Relaxed surfaces of Nb10C7 (C2/m)

Miller indices refer to the conventional cell with roughly a = 5.5 Å, b = 15.7 Å, c = 5.5 Å, beta = 109.6°. A slab's termination, or an adsorbate's site, needn't be the most stable one. Unless it was free, the lattice is the bulk crystal's, which may come from another functional.

A (151) slab (28 C and 40 Nb atoms), relaxed in r2SCAN:
68
Lattice="8.9536 0 0 2.215 11.1158 0 0 0 21.601" pbc="T T F"
C 6.656 2.256 7.337
C 8.951 0.008 7.38
C 2.242 2.26 7.352
C 8.928 4.459 7.444
C 2.242 6.667 7.364
C 6.656 6.664 7.368
C 8.912 8.914 7.352
Nb 6.851 0.056 7.593
Nb 2.077 0.166 7.587
Nb 8.914 2.239 7.588
Nb 4.475 2.27 7.607
Nb 2.051 4.462 7.64
Nb 6.854 4.458 7.627
Nb 4.394 6.714 7.618
Nb 8.981 6.705 7.577
Nb 6.83 8.761 7.557
Nb 2.063 8.859 7.681
C 6.708 8.909 9.638
Nb 0.009 0.03 9.704
C 2.232 0.008 9.652
Nb 4.457 0.024 9.667
C 4.469 2.231 9.698
Nb 6.635 2.23 9.73
Nb 4.479 4.441 9.688
C 2.214 4.471 9.722
C 6.709 4.456 9.712
Nb 2.28 6.641 9.736
C 4.454 6.68 9.68
Nb 6.635 6.673 9.655
Nb 4.545 8.918 9.736
Nb 8.877 8.938 9.723
C 8.927 11.107 9.673
Nb 2.305 2.242 9.758
Nb 8.914 4.495 9.774
Nb 2.162 0.001 11.843
Nb 6.722 8.864 11.826
Nb 6.786 0.013 11.871
C 8.952 0.012 11.903
C 2.236 2.235 11.949
Nb 4.458 2.213 11.897
Nb 8.964 2.219 11.934
C 6.71 2.252 11.928
Nb 2.137 4.441 11.865
Nb 6.759 4.421 11.878
C 2.229 6.679 11.921
Nb 4.402 6.718 11.865
Nb 9.001 6.686 11.946
Nb 2.203 8.918 11.913
C 4.468 8.887 11.879
C 8.928 8.903 11.889
C 8.928 4.45 11.963
Nb 4.62 4.5 13.92
Nb 4.507 0.004 14.013
Nb 2.391 2.077 14.014
Nb 6.57 2.187 14.008
Nb 8.806 4.597 14.044
Nb 2.289 6.645 13.983
Nb 6.655 6.654 14.023
Nb 4.631 8.897 13.961
Nb 8.782 8.901 13.974
Nb 11.162 11.089 13.994
C 4.47 2.235 14.221
C 6.724 4.445 14.249
C 4.441 6.692 14.237
C 8.981 6.695 14.233
C 6.708 8.9 14.157
C 4.441 11.099 14.249
C 8.98 11.103 14.264

A (151) slab with O added as an adsorbate (28 C, 40 Nb and 1 O atoms), relaxed in r2SCAN with the first 34 atoms held:
69
Lattice="8.9536 0 0 2.215 11.1158 0 0 0 21.601" pbc="T T F"
C 8.951 0.008 6.13
C 2.242 2.26 6.102
C 6.656 2.256 6.087
C 2.242 6.667 6.114
C 6.656 6.664 6.118
C 8.912 8.914 6.102
C 8.928 4.459 6.194
Nb 6.851 0.056 6.343
Nb 2.077 0.166 6.337
Nb 8.914 2.239 6.338
Nb 8.981 6.705 6.327
Nb 6.83 8.761 6.307
Nb 4.475 2.27 6.357
Nb 2.051 4.462 6.39
Nb 6.854 4.458 6.377
Nb 4.394 6.714 6.368
Nb 2.063 8.859 6.431
C 2.232 0.008 8.402
Nb 4.457 0.024 8.417
C 4.469 2.231 8.448
Nb 4.479 4.441 8.438
C 4.454 6.68 8.43
Nb 6.635 6.673 8.405
C 6.708 8.909 8.388
C 8.927 11.107 8.423
Nb 0.009 0.03 8.454
Nb 2.305 2.242 8.508
Nb 6.635 2.23 8.48
C 2.214 4.471 8.472
C 6.709 4.456 8.462
Nb 8.914 4.495 8.524
Nb 2.28 6.641 8.486
Nb 4.545 8.918 8.486
Nb 8.877 8.938 8.473
Nb 2.172 0.001 10.601
Nb 6.778 0.007 10.622
C 8.953 0.002 10.65
Nb 4.461 2.232 10.638
Nb 8.946 2.204 10.639
Nb 6.756 4.425 10.636
Nb 2.139 4.451 10.613
Nb 4.407 6.71 10.618
Nb 2.201 8.916 10.621
C 4.462 8.881 10.639
Nb 6.716 8.871 10.573
C 8.924 8.903 10.647
C 2.227 2.239 10.699
C 6.702 2.256 10.683
C 8.923 4.446 10.724
C 2.222 6.689 10.68
Nb 8.982 6.695 10.68
Nb 4.483 0.009 12.732
Nb 8.95 0.004 12.725
Nb 2.389 2.158 12.749
Nb 4.591 4.498 12.73
Nb 2.29 6.518 12.738
Nb 4.616 8.913 12.72
Nb 8.789 8.904 12.727
Nb 6.562 2.193 12.756
Nb 8.826 4.618 12.795
Nb 6.645 6.657 12.751
C 6.701 8.911 12.903
C 2.205 0.016 12.985
C 4.479 2.224 12.961
O 2.136 4.377 12.984
C 6.72 4.442 12.992
C 4.432 6.705 12.997
C 8.971 6.714 12.961
C 8.993 11.114 13.003

A (151) slab with O added as an adsorbate (28 C, 40 Nb and 1 O atoms), relaxed in r2SCAN with the first 34 atoms held:
69
Lattice="8.9536 0 0 2.215 11.1158 0 0 0 21.601" pbc="T T F"
C 8.951 0.008 6.13
C 2.242 2.26 6.102
C 6.656 2.256 6.087
C 2.242 6.667 6.114
C 6.656 6.664 6.118
C 8.912 8.914 6.102
C 8.928 4.459 6.194
Nb 6.851 0.056 6.343
Nb 2.077 0.166 6.337
Nb 8.914 2.239 6.338
Nb 8.981 6.705 6.327
Nb 6.83 8.761 6.307
Nb 4.475 2.27 6.357
Nb 2.051 4.462 6.39
Nb 6.854 4.458 6.377
Nb 4.394 6.714 6.368
Nb 2.063 8.859 6.431
C 2.232 0.008 8.402
Nb 4.457 0.024 8.417
C 4.469 2.231 8.448
Nb 4.479 4.441 8.438
C 4.454 6.68 8.43
Nb 6.635 6.673 8.405
C 6.708 8.909 8.388
C 8.927 11.107 8.423
Nb 0.009 0.03 8.454
Nb 2.305 2.242 8.508
Nb 6.635 2.23 8.48
C 2.214 4.471 8.472
C 6.709 4.456 8.462
Nb 8.914 4.495 8.524
Nb 2.28 6.641 8.486
Nb 4.545 8.918 8.486
Nb 8.877 8.938 8.473
Nb 2.171 0.017 10.604
Nb 6.763 0.004 10.613
C 8.945 0.004 10.639
Nb 4.435 2.199 10.648
Nb 2.145 4.446 10.6
Nb 6.786 4.417 10.639
Nb 4.416 6.721 10.609
C 4.47 8.893 10.631
Nb 6.719 8.871 10.576
C 8.923 8.892 10.645
C 2.224 2.24 10.727
C 6.691 2.249 10.68
Nb 8.952 2.199 10.661
C 8.942 4.435 10.738
C 2.232 6.675 10.66
Nb 8.996 6.674 10.707
Nb 2.203 8.916 10.691
Nb 4.647 4.519 12.617
Nb 2.297 6.661 12.707
Nb 4.632 8.898 12.708
Nb 8.772 8.899 12.726
Nb 11.14 11.086 12.712
Nb 4.466 0.023 12.756
Nb 6.524 2.174 12.751
Nb 6.682 6.637 12.776
Nb 2.265 2.163 12.861
Nb 8.901 4.5 12.883
C 6.704 8.9 12.904
C 2.198 0.003 12.987
C 4.42 2.246 12.959
C 6.76 4.433 12.987
C 4.453 6.693 12.973
C 8.997 6.669 12.973
C 8.961 11.101 13.007
O 1.087 3.303 13.953
